Relaxed surfaces of RbCl5Zr4 (P2/c)

Miller indices refer to the conventional cell with roughly a = 36.5 Å, b = 6.7 Å, c = 6.1 Å, beta = 92.1°. A slab's termination, or an adsorbate's site, needn't be the most stable one. Unless it was free, the lattice is the bulk crystal's, which may come from another functional.

A (100) slab (30 Cl, 6 Rb and 24 Zr atoms), relaxed in r2SCAN+rVV10 with the first 36 atoms held:
60
Lattice="6.0878 0 0 0 6.7471 0 0 0 49.3277" pbc="T T F"
Cl 5.101 0.843 13.766
Cl 2.057 2.53 13.766
Cl 5.101 4.217 13.766
Cl 2.057 5.904 13.766
Cl 3.139 0.844 16.829
Cl 0.093 2.529 16.828
Cl 3.137 4.218 16.828
Cl 0.095 5.903 16.829
Zr 5.135 0.842 18.56
Zr 2.089 2.531 18.558
Zr 5.133 4.216 18.558
Zr 2.091 5.905 18.56
Zr 1.037 0.846 20.917
Zr 4.077 2.528 20.912
Zr 1.033 4.219 20.912
Zr 4.081 5.901 20.917
Cl 3.038 0.835 22.648
Cl 6.068 2.537 22.645
Cl 3.024 4.21 22.645
Cl 6.081 5.912 22.648
Cl 1.52 1.698 25.843
Rb 4.564 1.677 25.827
Cl 4.564 5.049 25.843
Rb 1.52 5.07 25.827
Rb 1.522 1.7 29.103
Cl 4.566 1.672 29.103
Rb 4.566 5.047 29.103
Cl 1.522 5.075 29.103
Cl 1.524 1.698 32.363
Rb 4.568 1.677 32.379
Cl 4.568 5.049 32.363
Rb 1.524 5.07 32.379
Cl 0.006 0.835 35.558
Cl 3.064 2.537 35.561
Cl 0.02 4.21 35.561
Cl 3.05 5.912 35.558
Cl 5.209 0.843 7.944
Cl 2.165 2.53 7.944
Cl 5.208 4.217 7.944
Cl 2.165 5.904 7.944
Zr 1.118 0.843 9.676
Zr 4.162 2.53 9.676
Zr 1.118 4.217 9.676
Zr 4.162 5.904 9.676
Zr 3.104 0.843 12.036
Zr 0.06 2.53 12.036
Zr 3.104 4.217 12.036
Zr 0.06 5.904 12.036
Zr 2.009 0.847 37.289
Zr 5.056 2.528 37.293
Zr 2.012 4.219 37.293
Zr 5.052 5.901 37.289
Zr 3.995 0.841 39.65
Zr 0.953 2.531 39.652
Zr 3.997 4.216 39.652
Zr 0.951 5.906 39.65
Cl 5.993 0.844 41.382
Cl 2.95 2.529 41.383
Cl 5.994 4.218 41.383
Cl 2.949 5.903 41.382

A (32-1) slab (120 Cl, 24 Rb and 96 Zr atoms), relaxed in r2SCAN+rVV10 with the first 94 atoms held:
240
Lattice="13.9201 0 0 -1.0245 37.4179 0 0 0 28.8569" pbc="T T F"
Rb 4.395 5.646 12.281
Cl 11.356 5.631 12.286
Rb -0.933 36.344 12.274
Cl 6.026 36.359 12.269
Cl -0.056 18.165 12.946
Cl 3.424 18.165 12.946
Cl 6.904 18.165 12.946
Cl 10.384 18.165 12.946
Cl -0.091 27.255 12.881
Cl 3.39 27.254 12.879
Cl 6.871 27.254 12.881
Cl 10.349 27.255 12.88
Cl 4.399 2.452 13.009
Rb 11.358 2.452 13.008
Cl -0.031 9.075 13.01
Cl 3.468 9.073 13.017
Cl 6.94 9.07 13.003
Cl 10.416 9.077 13.021
Zr 1.646 29.155 13.441
Zr 5.125 29.155 13.44
Zr 8.604 29.157 13.442
Zr 12.082 29.156 13.439
Zr 1.678 20.066 13.507
Zr 5.158 20.066 13.507
Zr 8.638 20.066 13.507
Zr 12.118 20.066 13.507
Zr 1.712 10.973 13.57
Zr 5.195 10.975 13.575
Zr 8.67 10.978 13.571
Zr 12.152 10.979 13.575
Cl 1.722 5.953 13.705
Rb 8.683 5.968 13.703
Rb 3.373 36.674 13.729
Cl 10.334 36.69 13.727
Zr -0.061 22.577 13.925
Zr 3.419 22.577 13.925
Zr 6.899 22.577 13.925
Zr 10.379 22.577 13.925
Zr -0.095 31.663 13.857
Zr 3.387 31.664 13.861
Zr 6.862 31.668 13.857
Zr 10.345 31.669 13.862
Zr -0.026 13.486 13.993
Zr 3.453 13.485 13.99
Zr 6.932 13.488 13.993
Zr 10.411 13.488 13.991
Rb 1.723 2.773 14.424
Cl 8.682 2.773 14.423
Cl 1.641 33.565 14.411
Cl 5.117 33.573 14.429
Cl 8.589 33.57 14.415
Cl 12.088 33.568 14.423
Cl 1.673 24.478 14.486
Cl 5.153 24.478 14.486
Cl 8.633 24.478 14.486
Cl 12.113 24.478 14.486
Cl 1.708 15.388 14.552
Cl 5.186 15.389 14.552
Cl 8.667 15.389 14.553
Cl 12.147 15.388 14.551
Cl 0.701 37.012 15.147
Cl 6.031 6.284 15.163
Rb 12.99 6.299 15.158
Rb 7.662 36.997 15.152
Cl 1.579 18.818 15.824
Cl 5.059 18.818 15.824
Cl 8.539 18.818 15.824
Cl 12.019 18.818 15.824
Cl 1.546 27.907 15.758
Cl 5.024 27.908 15.758
Cl 8.505 27.908 15.758
Cl 11.985 27.907 15.757
Rb 6.033 3.105 15.885
Cl 12.994 3.105 15.887
Cl 1.615 9.723 15.88
Cl 5.091 9.73 15.899
Cl 8.564 9.728 15.887
Cl 12.063 9.726 15.894
Zr -0.2 29.808 16.317
Zr 3.279 29.81 16.32
Zr 6.757 29.809 16.317
Zr 10.241 29.808 16.319
Zr 3.345 11.631 16.449
Zr 10.307 11.626 16.447
Zr -0.167 20.719 16.384
Zr 3.313 20.719 16.384
Zr 6.793 20.719 16.384
Zr 10.273 20.719 16.384
Zr -0.13 11.628 16.453
Zr 6.827 11.632 16.453
Rb 3.358 6.622 16.581
Cl 10.318 6.606 16.583
Cl 5.009 37.343 16.605
Rb 11.969 37.327 16.606
Cl 12.679 4.311 8.056
Rb 12.731 1.256 8.697
Cl 12.167 9.36 9.114
Cl 1.713 11.025 9.07
Cl 8.686 10.99 9.061
Cl 5.131 27.231 9.213
Cl 12.101 27.219 9.227
Cl 1.686 18.095 9.324
Cl 8.645 18.098 9.321
Rb 9.989 4.887 9.41
Cl 1.652 26.925 9.407
Cl 8.618 26.899 9.426
Cl 5.166 17.82 9.485
Cl 12.126 17.814 9.492
Cl 11.551 35.593 9.511
Cl 3.18 4.764 9.602
Cl 5.169 8.691 9.707
Rb 3.079 1.679 10.142
Cl 9.949 1.752 10.17
Zr -0.018 28.491 10.59
Zr 3.326 28.484 10.587
Zr 6.942 28.469 10.586
Zr 10.295 28.475 10.586
Rb 0.281 5.193 10.655
Zr 3.538 10.348 10.745
Zr 6.857 10.315 10.732
Zr -0.119 19.396 10.653
Zr 3.493 19.397 10.653
Zr 6.84 19.397 10.653
Zr 10.453 19.396 10.653
Zr 10.625 10.494 10.849
Zr -0.224 10.515 10.853
Rb 8.817 36.066 10.894
Cl 7.316 5.526 10.971
Zr 5.163 21.846 11.047
Zr 12.123 21.845 11.046
Zr 1.655 30.948 10.978
Zr 8.615 30.917 10.975
Cl 1.926 36.08 11.03
Zr 1.778 12.822 11.091
Zr 8.634 12.802 11.074
Zr 5.136 30.976 11.13
Zr 12.093 30.987 11.112
Zr 5.216 12.737 11.161
Zr 1.685 21.89 11.193
Zr 8.645 21.891 11.194
Zr 12.156 12.978 11.302
Cl -0.074 32.899 11.438
Cl 3.388 32.883 11.436
Cl 6.905 32.895 11.395
Rb 7.177 2.215 11.546
Cl -0.077 23.825 11.468
Cl 3.442 23.828 11.467
Cl 6.883 23.826 11.468
Cl 10.403 23.827 11.468
Cl 10.318 32.893 11.454
Cl 0.251 2.064 11.55
Cl 3.494 14.727 11.579
Cl 6.928 14.723 11.575
Cl 0.092 14.798 11.555
Cl 10.299 14.795 11.55
Zr 1.561 32.337 16.684
Zr 5.044 32.314 16.721
Zr 8.526 32.325 16.684
Zr 12.015 32.312 16.725
Zr 5.105 14.147 16.822
Zr 12.072 14.153 16.818
Zr 1.601 23.218 16.792
Zr 5.08 23.241 16.754
Zr 8.562 23.218 16.792
Zr 12.04 23.241 16.753
Zr 1.63 14.129 16.853
Zr 8.598 14.126 16.852
Cl 3.236 3.425 17.289
Rb 10.157 3.376 17.33
Cl -0.173 34.215 17.432
Cl 3.304 34.214 17.391
Cl 6.795 34.208 17.379
Cl 10.276 34.2 17.392
Cl 3.369 16.012 17.55
Cl 6.856 16.006 17.539
Cl -0.131 25.105 17.477
Cl 3.34 25.107 17.478
Cl 6.829 25.105 17.476
Cl 10.3 25.107 17.478
Cl -0.1 16.015 17.553
Cl 10.327 16.014 17.556
Rb 3.155 0.244 17.847
Rb 7.48 6.838 17.88
Cl 0.573 6.814 18.032
Cl 10.086 0.193 18.158
Rb 0.494 3.678 18.756
Cl 7.325 3.814 18.772
Cl -0.141 19.428 18.837
Cl 3.303 19.427 18.833
Cl 6.819 19.428 18.835
Cl 10.263 19.426 18.835
Cl -0.211 28.526 18.776
Cl 3.305 28.541 18.777
Cl 6.744 28.539 18.768
Cl 10.253 28.533 18.77
Cl -0.147 10.336 18.934
Cl 3.316 10.314 18.899
Cl 6.824 10.283 18.921
Cl 10.273 10.276 18.951
Zr 1.54 30.475 18.993
Zr 8.501 30.48 19.024
Zr 5.065 12.269 19.129
Zr 12.02 12.273 19.102
Zr 5.061 21.365 19.052
Zr 12.021 21.365 19.05
Zr 1.583 21.397 19.24
Zr 8.543 21.396 19.24
Zr 5.026 30.516 19.19
Zr 11.986 30.497 19.171
Zr 1.586 12.3 19.289
Zr 8.555 12.296 19.285
Cl 0.502 0.503 19.422
Rb 7.259 0.681 19.373
Rb 11.77 7.002 19.386
Zr 3.334 32.939 19.623
Zr 6.726 32.941 19.612
Zr 10.306 32.922 19.629
Zr -0.099 23.822 19.702
Zr 3.272 23.821 19.702
Zr 6.861 23.822 19.702
Zr 10.232 23.821 19.703
Zr -0.262 32.928 19.653
Zr -0.095 14.722 19.773
Zr 3.286 14.716 19.768
Zr 6.87 14.71 19.76
Zr 10.238 14.719 19.774
Cl 11.584 3.927 20.223
Cl 5.033 34.633 20.666
Rb 11.722 0.754 20.806
Cl 1.587 25.371 20.89
Cl 8.548 25.372 20.889
Cl 11.965 34.417 20.935
Cl 8.555 16.241 20.989
Cl 1.597 16.253 20.974
Cl 8.501 34.278 20.958
Cl 5.083 15.974 21.146
Cl 1.564 34.074 21.116
Cl 5.068 24.962 21.181
Cl 12.028 24.953 21.188
Cl 12.037 15.819 21.285

A (100) slab (30 Cl, 6 Rb and 24 Zr atoms), relaxed in r2SCAN+rVV10 with the first 40 atoms held:
60
Lattice="6.0878 0 0 0 6.7471 0 0 0 49.2106" pbc="T T F"
Cl 1.524 1.698 14.486
Rb 4.568 1.677 14.502
Cl 4.568 5.049 14.486
Rb 1.524 5.07 14.502
Cl 0.006 0.835 17.681
Cl 3.064 2.537 17.684
Cl 0.02 4.21 17.684
Cl 3.05 5.912 17.681
Zr 2.007 0.846 19.412
Zr 5.054 2.528 19.416
Zr 2.011 4.219 19.416
Zr 5.051 5.901 19.412
Zr 3.997 0.842 21.769
Zr 0.955 2.531 21.771
Zr 3.999 4.216 21.771
Zr 0.953 5.905 21.769
Cl 5.993 0.844 23.499
Cl 2.951 2.529 23.5
Cl 5.995 4.218 23.5
Cl 2.949 5.903 23.499
Cl 4.031 0.843 26.563
Cl 0.987 2.53 26.563
Cl 4.031 4.217 26.563
Cl 0.987 5.904 26.563
Zr 6.027 0.843 28.293
Zr 2.983 2.53 28.293
Zr 6.027 4.217 28.293
Zr 2.983 5.904 28.293
Zr 1.928 0.843 30.649
Zr 4.971 2.53 30.649
Zr 1.928 4.217 30.649
Zr 4.971 5.904 30.649
Cl 3.923 0.843 32.379
Cl 0.88 2.53 32.379
Cl 3.923 4.217 32.379
Cl 0.88 5.904 32.379
Cl 1.961 0.844 35.442
Cl 5.003 2.529 35.441
Cl 1.96 4.218 35.441
Cl 5.005 5.903 35.442
Cl 1.523 1.697 7.944
Rb 4.567 1.677 7.947
Cl 4.566 5.05 7.944
Rb 1.523 5.07 7.947
Rb 1.524 1.701 11.219
Cl 4.568 1.671 11.225
Rb 4.568 5.046 11.219
Cl 1.524 5.076 11.225
Zr 3.958 0.843 37.172
Zr 0.914 2.53 37.171
Zr 3.958 4.217 37.171
Zr 0.914 5.904 37.172
Zr 5.943 0.843 39.532
Zr 2.899 2.53 39.532
Zr 5.943 4.217 39.532
Zr 2.9 5.904 39.532
Cl 1.853 0.843 41.265
Cl 4.897 2.53 41.264
Cl 1.853 4.217 41.264
Cl 4.897 5.904 41.265

A (22-1) slab (120 Cl, 24 Rb and 96 Zr atoms), relaxed in r2SCAN+rVV10 with the first 90 atoms held:
240
Lattice="13.9201 0 0 4.3004 36.8773 0 0 0 27.598" pbc="T T F"
Rb 3.778 0.532 11.796
Cl 10.737 0.531 11.794
Zr 2.029 11.246 12.201
Zr 5.507 11.245 12.198
Zr 8.987 11.247 12.201
Zr 12.466 11.247 12.2
Zr 3.733 17.843 12.23
Zr 7.213 17.843 12.23
Zr 10.693 17.843 12.23
Zr 14.173 17.843 12.23
Cl 5.445 25.058 12.165
Cl 8.926 25.058 12.167
Cl 12.404 25.059 12.166
Cl 15.884 25.059 12.167
Cl 8.08 34.183 12.268
Rb 15.041 34.168 12.272
Rb 1.125 3.989 12.802
Cl 8.086 3.974 12.806
Zr 5.473 20.314 12.844
Zr 8.953 20.314 12.844
Zr 12.433 20.314 12.844
Zr 15.913 20.314 12.844
Cl 3.762 13.098 12.907
Cl 7.24 13.099 12.907
Cl 10.721 13.099 12.908
Cl 14.202 13.098 12.907
Zr 3.7 26.91 12.874
Zr 7.179 26.909 12.872
Zr 10.659 26.912 12.876
Zr 14.137 26.911 12.873
Cl 1.129 0.748 13.279
Rb 8.088 0.748 13.278
Zr 5.442 29.379 13.488
Zr 8.916 29.383 13.485
Zr 12.399 29.383 13.49
Zr 15.879 29.378 13.485
Cl 3.727 22.166 13.551
Cl 7.207 22.166 13.551
Cl 10.687 22.165 13.551
Cl 14.167 22.165 13.551
Rb 5.428 34.383 13.748
Cl 12.389 34.399 13.747
Cl 3.67 7.347 13.79
Cl 14.118 7.349 13.804
Cl 7.145 7.352 13.808
Cl 10.619 7.351 13.797
Rb 5.413 4.2 14.246
Cl 12.372 4.184 14.247
Cl 3.696 31.231 14.185
Cl 7.172 31.237 14.204
Cl 10.644 31.235 14.19
Cl 14.142 31.233 14.197
Cl 3.634 16.418 14.443
Cl 7.114 16.418 14.443
Cl 10.594 16.418 14.443
Cl 14.074 16.418 14.443
Zr 1.925 9.201 14.509
Zr 5.399 9.205 14.505
Zr 8.882 9.205 14.509
Zr 12.362 9.2 14.503
Cl 5.412 0.958 14.714
Rb 12.373 0.958 14.716
Zr 3.662 11.674 15.121
Zr 7.141 11.674 15.12
Zr 10.624 11.672 15.121
Zr 14.103 11.672 15.118
Zr 8.848 18.27 15.15
Zr 15.808 18.27 15.15
Cl 3.601 25.485 15.087
Cl 7.079 25.486 15.086
Cl 10.559 25.486 15.087
Cl 14.04 25.484 15.085
Zr 5.368 18.27 15.15
Zr 12.328 18.27 15.15
Rb 9.717 34.594 15.191
Cl 16.676 34.61 15.187
Cl 2.761 4.4 15.726
Rb 9.72 4.416 15.722
Cl 1.915 13.525 15.827
Cl 5.396 13.526 15.828
Cl 8.877 13.524 15.826
Cl 12.358 13.524 15.827
Zr 3.628 20.74 15.763
Zr 7.108 20.74 15.763
Zr 10.588 20.74 15.763
Zr 14.068 20.74 15.763
Zr 5.334 27.338 15.795
Zr 8.812 27.338 15.792
Zr 12.295 27.336 15.794
Zr 15.774 27.336 15.792
Cl 14.265 7.424 6.968
Cl 7.204 7.321 7.095
Cl 3.733 16.68 7.561
Cl 10.693 16.681 7.56
Cl 7.209 18.366 7.703
Cl 14.17 18.371 7.705
Cl 7.17 30.302 8.299
Cl 3.763 27.68 8.376
Cl 10.624 27.669 8.372
Cl 14.154 27.662 8.365
Rb 2.507 2.937 8.495
Cl 9.511 3.341 8.473
Zr 12.593 8.48 8.648
Zr 1.955 8.524 8.657
Zr 5.589 8.529 8.693
Zr 8.93 8.484 8.657
Rb 9.397 0.151 8.845
Cl 7.191 24.915 8.878
Cl 6.764 36.735 8.888
Cl 14.155 24.647 9.216
Cl 3.728 24.665 9.19
Cl 10.655 24.657 9.19
Zr 10.765 10.788 9.317
Zr 3.776 10.832 9.355
Zr 7.292 10.816 9.425
Zr 14.221 10.819 9.409
Zr 2.179 17.649 9.4
Zr 5.288 17.645 9.401
Zr 9.137 17.645 9.399
Zr 12.246 17.648 9.402
Rb 6.647 33.582 9.432
Cl 13.659 33.895 9.406
Cl 13.802 3.476 9.946
Cl 5.526 12.737 9.86
Cl 9.047 12.728 9.854
Cl 12.465 12.734 9.862
Cl 2.046 12.751 9.865
Zr 7.218 19.952 9.854
Zr 14.178 19.953 9.857
Zr 12.387 26.419 9.915
Zr 15.919 26.428 9.922
Rb 6.834 3.606 9.964
Zr 5.521 26.487 10.014
Zr 8.866 26.484 10.016
Zr 3.739 20.029 10.124
Zr 10.69 20.028 10.123
Rb 13.597 0.265 10.384
Cl 6.648 0.427 10.376
Zr 7.196 28.999 10.382
Cl 5.55 21.845 10.571
Cl 8.881 21.845 10.575
Cl 12.501 21.833 10.581
Cl 15.849 21.835 10.584
Zr 3.74 28.939 10.596
Zr 10.667 28.925 10.594
Zr 14.158 28.908 10.613
Cl 2.002 6.99 10.734
Cl 8.969 6.973 10.735
Cl 12.445 6.981 10.738
Cl 5.494 6.988 10.753
Cl 3.994 34.032 10.946
Rb 10.964 34.128 10.893
Cl 3.918 3.752 11.228
Cl 9.005 30.828 11.25
Cl 12.419 30.808 11.179
Cl 15.881 30.803 11.171
Rb 10.921 3.779 11.261
Cl 5.415 30.811 11.284
Cl 5.478 16.05 11.416
Cl 1.965 16.052 11.415
Cl 8.925 16.05 11.415
Cl 12.439 16.05 11.414
Zr 3.741 8.789 11.603
Zr 7.239 8.774 11.645
Zr 10.708 8.788 11.596
Zr 14.183 8.78 11.637
Cl 9.583 1.134 16.241
Rb 2.598 1.165 16.195
Zr 3.608 29.784 16.392
Zr 7.065 29.811 16.393
Zr 10.575 29.798 16.367
Zr 14.081 29.795 16.399
Cl 5.376 22.555 16.608
Cl 8.857 22.557 16.609
Cl 12.336 22.557 16.606
Cl 15.817 22.555 16.61
Rb 13.827 34.765 16.721
Cl 5.334 7.729 16.815
Cl 8.873 7.717 16.787
Cl 12.306 7.703 16.756
Cl 6.894 34.836 16.767
Cl 1.876 7.723 16.896
Cl 6.846 4.496 17.099
Rb 13.753 4.451 17.085
Cl 8.82 31.601 17.205
Cl 12.341 31.589 17.211
Zr 7.115 9.57 17.35
Zr 14.002 9.594 17.342
Cl 5.327 31.588 17.308
Cl 15.808 31.592 17.299
Zr 10.581 9.623 17.44
Zr 3.621 9.675 17.376
Cl 5.38 16.797 17.486
Cl 8.822 16.798 17.485
Cl 12.339 16.798 17.486
Cl 15.781 16.796 17.487
Rb 6.759 1.35 17.6
Cl 13.718 1.287 17.66
Zr 1.885 12.005 17.925
Zr 5.372 12.016 17.942
Zr 8.859 11.993 17.938
Zr 3.619 18.699 17.915
Zr 10.579 18.701 17.92
Zr 12.311 12.03 17.964
Zr 7.101 18.727 18.044
Zr 14.061 18.727 18.044
Rb 17.895 34.96 18.013
Cl 5.324 25.835 18.096
Cl 15.72 25.837 18.091
Cl 8.714 25.874 18.135
Cl 12.378 25.862 18.128
Cl 10.952 35.023 18.108
Rb 4.17 4.76 18.501
Cl 11.089 4.663 18.626
Zr 3.551 27.699 18.649
Zr 10.557 27.672 18.558
Zr 6.978 27.823 18.649
Cl 3.634 13.791 18.749
Zr 5.414 21.103 18.728
Zr 8.786 21.103 18.728
Zr 12.373 21.103 18.726
Zr 15.744 21.103 18.729
Zr 14.079 27.837 18.693
Cl 10.578 13.802 18.757
Rb 10.954 1.509 19.147
Cl 3.97 1.725 19.142
Zr 8.937 29.988 19.206
Zr 12.164 30.016 19.243
Zr 5.128 30.032 19.362
Zr 15.941 30.067 19.377
Rb 8.294 35.526 19.486
Cl 7.107 11.02 19.565
Cl 14.073 11.038 19.565
Cl 15.24 35.169 19.561
Cl 3.616 10.775 19.685
Cl 10.582 10.786 19.707
Cl 7.1 22.495 20.097
Cl 14.059 22.495 20.097
Cl 3.62 22.226 20.223
Cl 10.581 22.253 20.202

A (310) slab (60 Cl, 12 Rb and 48 Zr atoms), relaxed in r2SCAN+rVV10 with the first 44 atoms held:
120
Lattice="6.0878 0 0 1.1777 41.728 0 0 0 27.9445" pbc="T T F"
Cl 3.137 12.78 11.707
Cl 2.164 22.998 11.824
Cl 1.184 33.215 11.934
Zr 4.077 8.389 12.21
Zr 3.105 18.607 12.331
Zr 5.133 11.266 12.544
Zr 2.13 28.827 12.45
Cl 2.7 40.917 12.51
Rb 5.744 40.904 12.486
Zr 4.16 21.485 12.663
Zr 3.185 31.707 12.783
Cl 6.068 6.878 13.058
Cl 6.183 13.596 13.181
Cl 5.101 17.094 13.17
Cl 5.208 23.816 13.299
Cl 4.127 27.313 13.288
Cl 4.241 34.038 13.423
Zr 1.033 9.209 13.689
Zr 6.149 19.425 13.806
Cl 1.52 3.674 13.876
Rb 4.564 3.678 13.85
Zr 5.174 29.644 13.922
Zr 2.091 12.084 14.022
Zr 1.116 22.303 14.138
Rb 2.701 38.05 14.094
Cl 5.745 38.054 14.069
Zr 6.232 32.519 14.256
Cl 3.024 7.69 14.521
Cl 2.057 17.912 14.645
Cl 3.139 14.415 14.657
Cl 2.164 24.634 14.774
Cl 1.083 28.132 14.764
Cl 1.197 34.85 14.887
Zr 4.081 10.021 15.161
Zr 3.105 20.243 15.281
Cl 4.566 0.811 15.435
Zr 2.133 30.462 15.4
Rb 1.522 0.824 15.459
Zr 5.135 12.901 15.494
Zr 4.16 23.121 15.613
Zr 3.188 33.339 15.735
Cl 6.081 8.513 16.011
Cl 5.101 18.73 16.12
Cl 4.128 28.948 16.238
Cl 3.032 6.771 6.948
Cl 2.039 17.001 7.055
Cl 1.067 27.22 7.171
Rb 4.511 0.483 8.18
Cl 1.467 0.555 8.162
Zr 2.17 8.728 8.345
Zr 1.17 18.961 8.448
Zr 6.279 29.177 8.564
Cl 3.253 11.014 8.66
Cl 2.26 21.242 8.774
Cl 1.282 31.456 8.892
Zr 4.133 6.831 9.266
Zr 3.127 17.071 9.383
Zr 2.15 27.291 9.501
Zr 5.251 9.581 9.649
Cl 5.724 39.293 9.594
Rb 2.68 39.376 9.639
Cl 6.144 5.271 9.745
Zr 4.26 19.81 9.762
Cl 5.115 15.491 9.859
Zr 3.284 30.031 9.881
Cl 4.138 25.71 9.975
Cl 6.214 11.966 10.212
Cl 5.238 22.187 10.33
Cl 4.259 32.416 10.449
Zr 1.046 7.473 10.741
Zr 6.137 17.696 10.845
Cl 4.466 2.084 10.975
Rb 1.428 2.168 10.982
Zr 5.161 27.914 10.961
Zr 2.102 10.437 11.067
Zr 1.126 20.654 11.185
Cl 2.688 36.535 11.212
Rb 5.734 36.485 11.234
Zr 6.236 30.871 11.301
Cl 3.124 5.991 11.468
Cl 2.124 16.228 11.591
Cl 1.149 26.448 11.71
Cl 6.116 15.28 16.235
Cl 5.142 25.5 16.354
Cl 4.141 35.737 16.476
Zr 1.03 10.857 16.644
Rb 1.532 5.243 16.711
Cl 4.577 5.193 16.732
Zr 6.139 21.074 16.76
Zr 5.163 31.291 16.877
Zr 2.105 13.814 16.983
Cl 2.799 39.644 16.97
Rb 5.838 39.56 16.962
Zr 1.128 24.032 17.1
Zr 6.22 34.255 17.204
Cl 3.007 9.312 17.496
Cl 2.028 19.541 17.614
Cl 1.051 29.762 17.733
Cl 3.127 16.018 17.969
Zr 3.982 11.697 18.063
Cl 2.151 26.237 18.085
Zr 3.005 21.918 18.183
Cl 1.121 36.457 18.2
Rb 4.586 2.352 18.306
Zr 2.014 32.147 18.295
Cl 1.542 2.435 18.35
Zr 5.116 14.437 18.443
Zr 4.139 24.657 18.561
Zr 3.132 34.897 18.678
Cl 5.984 10.272 19.053
Cl 5.005 20.486 19.17
Cl 4.012 30.714 19.285
Zr 0.986 12.551 19.381
Zr 6.096 22.767 19.497
Zr 5.096 33 19.599
Rb 2.754 41.245 19.764
Cl 5.798 41.173 19.782
Cl 6.198 14.508 20.774
Cl 5.227 24.727 20.89
Cl 4.233 34.957 20.996

A (20-1) slab (60 Cl, 12 Rb and 48 Zr atoms), relaxed in r2SCAN+rVV10 with the first 62 atoms held:
120
Lattice="6.7471 0 0 0 38.1113 0 0 0 31.9087" pbc="T T F"
Rb 1.7 2.196 13.04
Cl 5.075 2.196 13.04
Cl 2.537 33.679 13.428
Cl 5.912 33.686 13.439
Zr 0.843 22.666 13.652
Zr 4.217 22.666 13.652
Zr 0.842 29.499 13.713
Zr 4.216 29.496 13.711
Cl 0.844 15.238 13.779
Cl 4.218 15.239 13.78
Cl 2.53 18.483 13.93
Cl 5.904 18.483 13.93
Cl 1.698 37.186 13.979
Rb 5.07 37.17 13.984
Zr 2.528 11.058 14.059
Zr 5.901 11.052 14.057
Zr 0.846 32.329 14.938
Zr 4.219 32.324 14.936
Rb 1.677 6.211 15.011
Cl 5.049 6.196 15.015
Cl 0.843 24.899 15.064
Cl 4.217 24.899 15.064
Cl 2.529 28.143 15.214
Cl 5.903 28.144 15.215
Zr 2.531 13.885 15.283
Zr 5.905 13.883 15.281
Zr 2.53 20.715 15.342
Zr 5.904 20.715 15.342
Cl 0.835 9.696 15.555
Cl 4.21 9.703 15.567
Cl 1.672 3.074 15.954
Rb 5.047 3.074 15.954
Cl 4.21 34.557 16.342
Cl 0.835 34.564 16.354
Zr 2.53 23.545 16.567
Zr 5.904 23.545 16.567
Zr 2.531 30.375 16.626
Zr 5.905 30.377 16.627
Cl 2.529 16.117 16.694
Cl 5.903 16.116 16.693
Cl 0.843 19.361 16.845
Cl 4.217 19.361 16.845
Rb 1.677 38.049 16.898
Cl 5.049 38.064 16.893
Zr 0.846 11.931 16.971
Zr 4.219 11.936 16.973
Cl 1.698 7.075 17.93
Rb 5.07 7.09 17.925
Zr 2.528 33.203 17.85
Zr 5.901 33.208 17.852
Cl 2.53 25.777 17.978
Cl 5.904 25.777 17.978
Cl 0.844 29.022 18.13
Cl 4.218 29.021 18.129
Zr 0.842 14.761 18.196
Zr 4.216 14.764 18.197
Zr 0.843 21.594 18.257
Zr 4.217 21.594 18.257
Cl 2.537 10.581 18.481
Cl 5.912 10.574 18.469
Rb 1.7 3.953 18.869
Cl 5.075 3.953 18.869
Cl 4.243 11.794 7.618
Cl 0.871 12.769 7.723
Cl 0.843 21.799 8.846
Cl 4.217 22.384 8.927
Zr 2.54 12.027 9.533
Zr 5.95 12.028 9.531
Cl 4.219 32.137 10.282
Cl 2.526 14.279 10.796
Cl 5.916 14.28 10.794
Zr 2.553 21.725 10.766
Zr 5.881 21.725 10.766
Cl 0.845 29.966 10.978
Zr 0.879 10.198 11.197
Zr 4.253 10.277 11.399
Cl 1.643 5.228 11.931
Rb 5.033 5.205 12.007
Cl 2.53 23.962 12.061
Cl 5.904 23.962 12.061
Zr 2.623 31.416 12.177
Zr 5.814 31.411 12.174
Zr 0.84 12.991 12.396
Zr 4.218 13.046 12.42
Zr 4.217 19.901 12.448
Cl 2.547 8.718 12.632
Cl 5.963 8.688 12.579
Zr 0.843 19.928 12.558
Cl 2.555 35.541 19.276
Cl 5.959 35.565 19.325
Zr 0.843 24.332 19.351
Zr 4.217 24.359 19.46
Zr 4.218 31.221 19.489
Zr 0.841 31.268 19.511
Zr 2.448 12.844 19.732
Zr 5.994 12.829 19.735
Cl 2.53 20.298 19.847
Cl 5.904 20.298 19.847
Cl 1.613 0.883 20.04
Rb 5.001 0.904 19.971
Zr 4.254 33.992 20.536
Zr 0.88 34.059 20.707
Rb 1.54 8.173 20.938
Cl 4.225 14.283 20.934
Cl 4.895 8.247 20.958
Zr 2.552 22.535 21.143
Zr 5.881 22.535 21.143
Cl 2.527 29.98 21.109
Cl 5.916 29.979 21.111
Cl 0.865 11.971 21.575
Cl 1.589 5.143 21.927
Rb 4.964 5.139 21.919
Zr 2.542 32.229 22.378
Zr 5.949 32.227 22.38
Cl 4.964 2.098 22.93
Rb 1.592 2.13 22.966
Cl 4.217 21.877 22.982
Cl 0.843 22.458 23.062
Cl 0.871 31.526 24.201
Cl 4.243 32.344 24.303
